Relaxed surfaces of CuMoO4 (P-1)

Miller indices refer to the conventional cell with roughly a = 4.7 Å, b = 5.8 Å, c = 4.9 Å, alpha = 91.3°, beta = 92.4°, gamma = 82.0°. A slab's termination, or an adsorbate's site, needn't be the most stable one. Unless it was free, the lattice is the bulk crystal's, which may come from another functional.

A (010) slab (8 Cu, 8 Mo and 32 O atoms), relaxed in r2SCAN:
48
Lattice="6.6085 0 0 0.1689 6.9656 0 0 0 25.1194" pbc="T T F"
O 0.309 0.896 6.499
O 3.697 4.378 6.499
O 0.919 3.478 7.446
O 4.307 6.961 7.446
Mo 0.601 1.791 7.891
Mo 3.99 5.274 7.891
O 2.019 1.076 8.736
O 5.408 4.559 8.736
Cu 3.881 1.309 8.804
Cu 0.661 4.792 8.804
O 5.73 1.702 9.013
O 2.51 5.185 9.013
O 3.703 2.516 10.356
O 0.483 5.999 10.356
O 0.926 3.094 10.473
O 4.315 6.577 10.473
Cu 5.604 2.925 10.556
Cu 2.384 6.408 10.556
Mo 2.312 2.841 11.535
Mo 5.701 6.324 11.535
O 2.067 0.843 11.859
O 5.456 4.326 11.859
O 5.997 0.985 12.033
O 2.777 4.468 12.033
O 4.001 2.498 13.087
O 0.781 5.981 13.087
O 1.321 2.64 13.261
O 4.71 6.122 13.261
Mo 1.076 0.642 13.584
Mo 4.465 4.125 13.584
O 2.462 0.388 14.647
Cu 4.394 0.557 14.564
O 5.851 3.871 14.647
Cu 1.174 4.04 14.564
O 6.294 0.966 14.763
O 3.074 4.449 14.763
O 4.267 1.781 16.106
O 1.047 5.263 16.106
Cu 6.117 2.174 16.316
Cu 2.897 5.657 16.316
O 1.37 2.407 16.383
O 4.758 5.89 16.383
Mo 2.787 1.692 17.228
Mo 6.176 5.175 17.228
O 2.47 0.004 17.673
O 5.859 3.487 17.673
O 3.08 2.587 18.62
O 6.469 6.07 18.62

A (11-1) slab (16 Cu, 16 Mo and 64 O atoms), relaxed in r2SCAN:
96
Lattice="6.6085 0 0 1.3304 12.8051 0 0 0 26.2976" pbc="T T F"
O 5.326 1.279 7.433
O 2.797 1.457 7.425
O 2.687 7.681 7.433
O 6.766 7.859 7.425
O 4.842 5.916 7.692
O 2.203 12.319 7.692
Cu 2.95 5.818 7.962
Cu 6.919 12.22 7.962
O 3.117 3.87 8.218
O 7.087 10.272 8.218
O 1.062 5.474 8.296
O 5.031 11.877 8.296
Mo 4.501 2.531 8.406
Mo 1.862 8.933 8.406
Mo 2.227 0.221 8.517
Mo 6.196 6.624 8.517
Cu 1.229 3.56 8.751
Cu 5.199 9.963 8.751
O 5.899 3.534 8.89
O 3.26 9.937 8.89
O 1.324 1.76 9.476
O 5.293 8.163 9.476
O 4.033 1.663 9.816
O 1.394 8.065 9.816
O 6.007 6.11 10.448
O 3.355 6.345 10.415
O 3.368 12.513 10.448
O 7.325 12.748 10.415
O 1.49 4.404 10.997
O 5.459 10.807 10.997
Cu 6.174 4.344 11.197
Cu 3.535 10.746 11.197
Mo 1.083 1.216 11.411
Mo 5.052 7.618 11.411
O 4.27 4.014 11.519
O 1.631 10.417 11.519
O 6.313 2.43 11.632
O 3.673 8.832 11.632
Mo 2.877 5.239 11.695
Mo 6.847 11.641 11.695
Cu 4.4 2.084 11.947
Cu 1.761 8.486 11.947
O 2.466 2.007 12.142
O 6.436 8.41 12.142
O 4.563 0.292 12.641
O 1.924 6.694 12.641
O 0.604 0.054 12.652
O 4.574 6.457 12.652
O 6.585 4.874 13.646
O 3.946 11.277 13.646
O 2.626 4.637 13.657
O 6.596 11.039 13.657
O 4.723 2.922 14.155
O 2.084 9.324 14.155
Cu 2.789 2.845 14.35
Cu 6.759 9.248 14.35
Mo 1.673 6.092 14.603
Mo 5.642 12.495 14.603
O 0.877 2.499 14.666
O 4.846 8.901 14.666
O 2.919 0.914 14.779
O 6.888 7.317 14.779
Mo 6.106 3.713 14.887
Mo 3.467 10.115 14.887
Cu 1.015 0.585 15.101
Cu 4.985 6.987 15.101
O 5.7 0.524 15.301
O 3.061 6.927 15.301
O 5.151 5.221 15.849
O 2.512 11.624 15.849
O 1.195 4.986 15.883
O 5.164 11.388 15.883
O 3.157 3.266 16.481
O 7.126 9.668 16.481
O 5.865 3.169 16.822
O 3.226 9.571 16.822
O 1.29 1.394 17.408
O 5.26 7.797 17.408
Cu 5.96 1.369 17.547
Cu 3.321 7.771 17.547
Mo 4.963 4.708 17.78
Mo 2.324 11.11 17.78
Mo 2.688 2.398 17.892
Mo 6.658 8.8 17.892
O 3.488 5.857 18.001
O 7.458 12.26 18.001
O 4.072 1.059 18.08
O 1.433 7.461 18.08
Cu 1.601 5.513 18.336
Cu 5.57 11.916 18.336
O 6.317 5.415 18.605
O 3.678 11.818 18.605
O 4.393 3.472 18.873
O 1.864 3.65 18.865
O 1.754 9.874 18.873
O 5.833 10.053 18.865

A (110) slab (12 Cu, 12 Mo and 48 O atoms), relaxed in r2SCAN:
72
Lattice="8.4013 0 0 -2.8976 8.0101 0 0 0 27.3192" pbc="T T F"
O 2.462 1.874 7.289
O 5.214 5.879 7.289
O -0.033 0.316 8.533
O 2.719 4.321 8.533
Mo 2.6 2.588 8.795
Mo 5.352 6.593 8.795
O 4.423 2.181 9.262
O 0.645 2.925 9.308
O -1.227 6.186 9.262
O 3.397 6.93 9.308
Cu 5.45 0.571 9.425
Cu -0.199 4.576 9.425
O 2.016 1.022 10.03
O 4.768 5.027 10.03
O 6.767 1.778 10.187
O 1.118 5.783 10.187
Cu 5.629 3.339 10.282
Cu -0.02 7.344 10.282
Mo 0.144 1.326 10.545
Mo 2.896 5.331 10.545
O 2.675 3.664 11.038
O 5.427 7.669 11.038
O 4.336 0.205 11.245
O -1.313 4.21 11.245
O 0.416 2.142 12.09
O 3.168 6.147 12.09
O 4.765 2.668 12.432
O -0.884 6.673 12.432
Mo 4.606 0.953 12.831
Mo -1.043 4.958 12.831
Cu 1.824 2.974 13.076
Cu 4.576 6.979 13.076
O 6.384 0.622 13.213
O 0.734 4.627 13.213
O 2.699 1.263 13.31
O 5.451 5.268 13.31
O 6.784 3.404 14.009
O 1.135 7.409 14.009
O 0.347 0.04 14.106
O 3.099 4.045 14.106
Cu 7.659 1.694 14.243
Cu 2.009 5.699 14.243
Mo 4.877 3.715 14.488
Mo -0.773 7.72 14.488
O 4.718 1.999 14.887
O -0.932 6.004 14.887
O 0.665 2.526 15.23
O 3.417 6.531 15.23
O 2.395 0.457 16.074
O 5.147 4.462 16.074
O 6.807 1.003 16.281
O 1.158 5.008 16.282
Mo 0.937 3.341 16.775
Mo 3.689 7.346 16.774
Cu 3.854 1.328 17.037
Cu -1.796 5.333 17.037
O 2.716 2.889 17.132
O 5.468 6.894 17.133
O -0.934 3.646 17.289
O 1.818 7.651 17.289
Cu 1.281 0.091 17.894
Cu 4.033 4.096 17.894
O 0.437 1.742 18.011
O 3.188 5.747 18.011
O 5.06 2.486 18.057
O -0.589 6.491 18.057
Mo 6.882 2.08 18.524
Mo 1.233 6.085 18.524
O 6.764 0.346 18.786
O 1.114 4.351 18.786
O 7.021 2.794 20.03
O 1.371 6.799 20.03

A (10-1) slab (8 Cu, 8 Mo and 32 O atoms), relaxed in r2SCAN:
48
Lattice="5.881 0 0 0.6526 6.5762 0 0 0 30.2193" pbc="T T F"
O 5.61 0.595 7.476
O 1.228 2.701 8.627
Mo 0.14 1.326 8.935
O 4.37 2.264 9.031
Cu 1.305 4.445 9.32
O 1.713 6.293 9.535
O 2.962 4.198 10.36
O 5.65 4.304 10.649
Mo 3.829 2.628 10.838
Cu 3.06 6.065 10.904
O 2.567 1.412 11.036
O 5.472 1.492 10.955
O 1.179 5.924 12.341
Mo 5.858 4.644 12.407
O 4.235 5.798 12.395
Cu 0.649 1.275 12.52
O 4.218 3.155 12.505
O 0.996 3.177 12.897
O 2.068 1.027 13.868
O 4.789 1.055 14.188
Cu 2.402 2.908 14.271
O 5.34 4.967 14.369
Mo 3.711 6.102 14.355
O 2.524 4.816 14.497
O 0.413 2.796 15.722
Mo 5.106 1.51 15.864
O 3.477 2.645 15.851
Cu 0.535 4.704 15.949
O 4.028 6.557 16.032
O 0.216 0.009 16.351
O 1.94 4.435 17.322
O 4.599 4.457 17.714
Cu 2.287 6.337 17.7
O 4.582 1.813 17.824
Mo 2.96 2.968 17.813
O 1.758 1.688 17.878
O 6.25 6.2 19.183
Cu 5.757 1.547 19.315
O 3.346 6.12 19.264
Mo 4.989 4.984 19.381
O 3.167 3.308 19.571
O 5.855 3.414 19.859
O 1.223 1.319 20.684
Cu 1.632 3.167 20.899
O 4.447 5.348 21.188
Mo 2.796 6.286 21.284
O 1.708 4.911 21.592
O 2.555 0.44 22.743
